Relaxed structures: Fm-3m Xe(111) on P-3m1 AgScSe2(10-10)

3 cells of Xe(111) on 2 of AgScSe2(10-10), with [11-2] along [1-21-3]; the film is strained by +3.6% and +1.5% in the plane and −1.0% along its normal. The learned potential PET-MAD placed the film on the substrate, for up to three pairs of terminations. DFT then relaxed up to 6 Å on each side of the interface, with the rest of the substrate held and the rest of the film rigid, and the same atoms of each slab alone.

The interface (Ag14Sc14Se28Xe18), relaxed in r2SCAN+rVV10:
74
Lattice="3.8851 6.591 0 -3.8851 6.591 0 0 0 57.6" pbc="T T F"
Se -1.942 8.192 7.043
Se 1.943 8.192 7.043
Sc -0.001 2.927 8.226
Sc -0.001 9.518 8.226
Ag -0.004 6.527 8.283
Ag -0.004 13.118 8.283
Se -1.944 4.685 9.138
Se 1.941 4.685 9.138
Se 0 1.694 10.522
Se 0 8.285 10.522
Ag -1.945 6.482 11.462
Ag 1.94 6.482 11.462
Sc -1.943 9.883 11.523
Sc 1.942 9.883 11.523
Se 0 4.833 12.635
Se 0 11.424 12.635
Se -1.942 8.349 13.756
Se 1.942 8.349 13.756
Ag 0 0 14.878
Sc 0 3.295 14.878
Ag 0 6.591 14.878
Sc 0 9.886 14.878
Se -1.942 4.833 15.999
Se 1.942 4.833 15.999
Se 0 1.758 17.121
Se 0 8.349 17.121
Sc -1.942 3.295 18.242
Sc 1.943 3.295 18.242
Ag -1.942 6.591 18.242
Ag 1.942 6.591 18.242
Se 0 4.833 19.364
Se 0 11.424 19.364
Se -1.942 8.349 20.485
Se 1.942 8.349 20.485
Ag 0 0 21.607
Sc 0 3.295 21.607
Ag 0 6.591 21.607
Sc 0 9.886 21.607
Se -1.942 4.833 22.729
Se 1.942 4.833 22.729
Se 0 1.758 23.85
Se 0 8.349 23.85
Sc -1.94 3.311 24.941
Sc 1.941 3.311 24.941
Ag -1.933 6.719 25.114
Ag 1.933 6.719 25.115
Se 0.001 4.892 25.97
Se 0.001 11.503 25.952
Se -1.934 8.487 27.345
Se 1.938 8.487 27.345
Sc 0.003 10.254 28.227
Ag 0.002 0.109 28.293
Sc 0.002 3.641 28.266
Ag 0.003 6.682 28.279
Se -1.942 4.993 29.402
Se 1.948 4.991 29.402
Xe 0.005 1.701 31.51
Xe 0.029 6.073 32.796
Xe 0.025 10.355 32.81
Xe 1.362 3.803 36.237
Xe -2.518 6.042 36.235
Xe 1.434 8.217 36.247
Xe -1.156 3.827 39.751
Xe 2.729 6.024 39.751
Xe -1.156 8.221 39.751
Xe 0.139 1.63 43.248
Xe 0.139 6.024 43.248
Xe 0.139 10.418 43.248
Xe 1.477 3.843 46.823
Xe -2.408 6.04 46.823
Xe 1.477 8.237 46.823
Xe -1.1 3.804 50.404
Xe 2.785 6.002 50.404
Xe -1.1 8.198 50.404

The strained slab of Fm-3m Xe(111) alone (Xe18), relaxed in r2SCAN+rVV10:
18
Lattice="3.8851 6.591 0 -3.8851 6.591 0 0 0 32" pbc="T T F"
Xe 0.015 1.647 7.106
Xe 0.017 6.039 7.111
Xe 0.017 10.434 7.098
Xe 1.372 3.853 10.687
Xe -2.519 6.045 10.681
Xe 1.371 8.241 10.687
Xe -1.117 3.853 14.249
Xe 2.768 6.05 14.249
Xe -1.117 8.247 14.249
Xe 0.178 1.656 17.746
Xe 0.178 6.05 17.746
Xe 0.178 10.444 17.746
Xe 1.517 3.869 21.321
Xe -2.368 6.066 21.321
Xe 1.517 8.263 21.321
Xe -1.06 3.831 24.902
Xe 2.825 6.028 24.902
Xe -1.06 8.225 24.902
